Relaxed structures: Pnma TiSi(210) on Cmcm SnSe(010)

2 cells of TiSi(210) on 5 of SnSe(010), with [1-20] along [10-2]; the film is strained by −2.8% and −4.8% in the plane and +1.6% along its normal. The learned potential PET-MAD placed the film on the substrate, for up to three pairs of terminations. DFT then relaxed up to 6 Å on each side of the interface, with the rest of the substrate held and the rest of the film rigid, and the same atoms of each slab alone.

The interface (40 Se, 40 Si, 40 Sn and 40 Ti atoms), relaxed in r2SCAN+rVV10:
160
Lattice="-8.4568 4.2553 0 -4.2284 -8.5105 0 0 0 48" pbc="T T F"
Sn -11.764 -4.422 7.072
Sn -7.536 -4.422 7.072
Sn -3.308 -4.422 7.072
Sn -7.536 -0.167 7.072
Sn -3.308 -0.167 7.072
Se -5.265 -6.454 7.318
Se -9.493 -2.199 7.318
Se -5.265 -2.199 7.318
Se -9.493 2.057 7.318
Se -5.265 2.057 7.318
Se -11.612 -4.332 9.772
Se -7.384 -4.332 9.772
Se -3.156 -4.332 9.772
Se -7.384 -0.076 9.772
Se -3.156 -0.076 9.772
Sn -5.438 -6.571 10.02
Sn -9.666 -2.316 10.02
Sn -5.438 -2.316 10.02
Sn -1.209 -2.316 10.02
Sn -5.438 1.94 10.02
Sn -7.4 -6.383 13.008
Sn -3.171 -6.383 13.008
Sn -7.4 -2.128 13.008
Sn -3.171 -2.128 13.008
Sn -7.4 2.128 13.008
Se -9.514 -4.255 13.255
Se -5.285 -4.255 13.255
Se -9.514 0 13.255
Se -5.285 0 13.255
Se -1.057 0 13.255
Se -7.4 -6.383 15.714
Se -3.171 -6.383 15.714
Se -7.4 -2.128 15.714
Se -3.171 -2.128 15.714
Se -7.4 2.128 15.714
Sn -9.514 -4.255 15.96
Sn -5.285 -4.255 15.96
Sn -9.514 0 15.96
Sn -5.285 0 15.96
Sn -1.057 0 15.96
Sn -11.628 -4.255 18.877
Sn -7.4 -4.255 18.877
Sn -3.171 -4.255 18.877
Sn -7.4 0 18.877
Sn -3.171 0 18.877
Se -5.285 -6.383 19.123
Se -9.514 -2.128 19.123
Se -5.285 -2.128 19.123
Se -1.057 -2.128 19.123
Se -5.286 2.128 19.123
Se -11.628 -4.255 21.583
Se -7.4 -4.255 21.583
Se -3.171 -4.255 21.583
Se -7.4 0 21.583
Se -3.171 0 21.583
Sn -5.285 -6.383 21.829
Sn -9.514 -2.128 21.829
Sn -5.285 -2.128 21.829
Sn -1.057 -2.128 21.829
Sn -5.286 2.128 21.829
Sn -7.361 -1.539 24.624
Sn -7.365 2.774 24.642
Sn -3.107 -1.48 24.735
Se -5.274 0.35 24.683
Sn -2.981 -5.918 24.77
Sn -7.192 -5.811 24.829
Se -9.488 0.255 25.017
Se -9.426 -4.077 25.124
Se -5.078 -4.018 25.136
Se -0.999 0.293 25.115
Se -7.282 -1.728 27.364
Sn -5.36 0.366 27.465
Se -7.176 -6.089 27.625
Se -7.619 2.347 27.641
Se -11.337 -2.195 27.695
Se -3.388 -1.666 27.655
Sn -5.327 -3.696 27.842
Sn -9.498 0.249 27.921
Sn -9.651 -4.412 28.012
Sn -1.117 0.411 28.071
Si -3.96 -6.188 30.139
Si -7.731 -3.15 30.14
Si -1.795 -1.975 30.197
Si -5.58 1.044 30.158
Ti -6.195 -5.167 30.261
Ti -9.904 -2.01 30.422
Ti -3.998 -0.959 30.447
Ti -7.731 2.235 30.363
Si -3.47 1.517 30.943
Ti -9.232 -4.998 31.021
Si -11.493 -3.935 30.959
Si -5.595 -2.731 30.95
Ti -7.117 -0.763 31.032
Si -9.356 0.306 30.957
Ti -1.274 0.337 31.036
Ti -3.391 -3.902 31.065
Si -5.396 -4.378 32.667
Si -10.066 -3.131 32.701
Si -3.273 -0.101 32.713
Si -7.945 1.124 32.694
Ti -7.568 -3.184 32.831
Ti -5.46 1.077 32.832
Ti -3.86 -6.333 32.851
Ti -1.739 -2.086 32.856
Ti -6.943 -6.163 33.401
Ti -4.832 -1.914 33.388
Ti -9.572 -0.796 33.388
Ti -7.447 3.45 33.398
Si -9.198 -5.12 33.557
Si -3.302 -3.865 33.579
Si -7.089 -0.868 33.567
Si -1.171 0.391 33.567
Si -3.08 -5.55 35.172
Si -7.731 -4.281 35.166
Si -0.965 -1.292 35.175
Si -5.617 -0.027 35.165
Ti -5.255 -4.344 35.314
Ti -9.989 -3.235 35.309
Ti -3.141 -0.089 35.314
Ti -7.874 1.02 35.309
Ti -4.618 -7.343 35.864
Ti -2.504 -3.087 35.864
Ti -7.232 -1.971 35.861
Ti -5.118 2.285 35.861
Si -6.858 -6.281 35.999
Si -4.744 -2.026 35.999
Si -9.416 -0.784 35.999
Si -7.301 3.472 35.999
Si -5.413 -5.424 37.604
Si -9.233 -2.47 37.601
Si -3.299 -1.168 37.604
Si -7.119 1.786 37.601
Ti -2.928 -5.505 37.775
Ti -7.674 -4.418 37.772
Ti -0.814 -1.25 37.775
Ti -5.56 -0.163 37.772
Si -4.54 -7.411 38.423
Ti -10.772 -4.256 38.355
Si -2.426 -3.155 38.423
Ti -4.922 -3.116 38.351
Si -7.124 -1.978 38.421
Ti -8.658 -0.001 38.355
Ti -2.808 1.139 38.351
Si -5.01 2.277 38.421
Ti -5.404 -5.543 40.118
Ti -9.13 -2.404 40.119
Ti -3.29 -1.288 40.118
Ti -7.016 1.851 40.119
Si -6.902 -3.546 40.243
Si -11.619 -2.403 40.25
Si -4.788 0.71 40.243
Si -9.505 1.853 40.25
Ti -8.488 -5.359 40.627
Ti -2.676 -4.295 40.623
Ti -6.374 -1.104 40.627
Ti -0.562 -0.039 40.623
Si -10.707 -4.362 41.094
Si -4.792 -3.101 41.093
Si -8.593 -0.107 41.094
Si -2.678 1.155 41.093

The strained slab of Pnma TiSi(210) alone (40 Si and 40 Ti atoms), relaxed in r2SCAN+rVV10:
80
Lattice="-8.4568 4.2553 0 -4.2284 -8.5105 0 0 0 25.6" pbc="T T F"
Si -3.905 -6.146 7.289
Si -7.719 -3.184 7.289
Si -1.791 -1.891 7.289
Si -5.605 1.071 7.289
Ti -6.134 -5.168 7.73
Ti -9.828 -1.97 7.732
Ti -4.02 -0.913 7.73
Ti -7.713 2.286 7.732
Si -11.461 -3.869 8.098
Si -5.603 -2.718 8.107
Si -9.347 0.386 8.098
Si -3.489 1.537 8.107
Ti -9.222 -4.98 8.258
Ti -3.381 -3.86 8.256
Ti -7.108 -0.724 8.258
Ti -1.267 0.395 8.256
Si -5.369 -4.289 9.935
Si -10.074 -3.122 9.932
Si -3.255 -0.034 9.935
Si -7.959 1.133 9.932
Ti -3.844 -6.279 10.026
Ti -7.573 -3.149 10.031
Ti -1.73 -2.024 10.026
Ti -5.459 1.107 10.031
Ti -6.93 -6.107 10.597
Ti -4.816 -1.852 10.597
Ti -9.567 -0.776 10.592
Ti -7.453 3.48 10.592
Si -9.196 -5.098 10.782
Si -3.267 -3.807 10.781
Si -7.082 -0.842 10.782
Si -1.153 0.448 10.781
Si -3.077 -5.505 12.378
Si -7.732 -4.239 12.379
Si -0.963 -1.249 12.378
Si -5.618 0.016 12.379
Ti -5.256 -4.301 12.526
Ti -9.989 -3.192 12.521
Ti -3.142 -0.046 12.526
Ti -7.875 1.063 12.521
Ti -4.619 -7.299 13.075
Ti -2.504 -3.044 13.075
Ti -7.233 -1.927 13.073
Ti -5.119 2.328 13.073
Si -6.859 -6.238 13.21
Si -4.745 -1.983 13.21
Si -9.416 -0.741 13.211
Si -7.302 3.515 13.211
Si -5.413 -5.38 14.816
Si -9.234 -2.427 14.813
Si -3.299 -1.125 14.816
Si -7.12 1.829 14.813
Ti -2.929 -5.462 14.986
Ti -7.675 -4.375 14.984
Ti -0.815 -1.207 14.986
Ti -5.561 -0.12 14.984
Si -4.541 -7.368 15.635
Ti -10.773 -4.213 15.566
Ti -4.922 -3.073 15.563
Si -2.427 -3.112 15.635
Si -7.125 -1.935 15.633
Ti -8.659 0.042 15.566
Ti -2.808 1.183 15.563
Si -5.011 2.32 15.633
Ti -5.405 -5.5 17.33
Ti -9.131 -2.361 17.331
Ti -3.291 -1.245 17.33
Ti -7.016 1.895 17.331
Si -6.902 -3.502 17.455
Si -11.62 -2.36 17.462
Si -4.788 0.753 17.455
Si -9.505 1.896 17.462
Ti -8.489 -5.316 17.839
Ti -2.677 -4.252 17.835
Ti -6.374 -1.061 17.839
Ti -0.563 0.004 17.835
Si -10.708 -4.319 18.305
Si -4.792 -3.058 18.305
Si -8.594 -0.064 18.305
Si -2.678 1.198 18.305
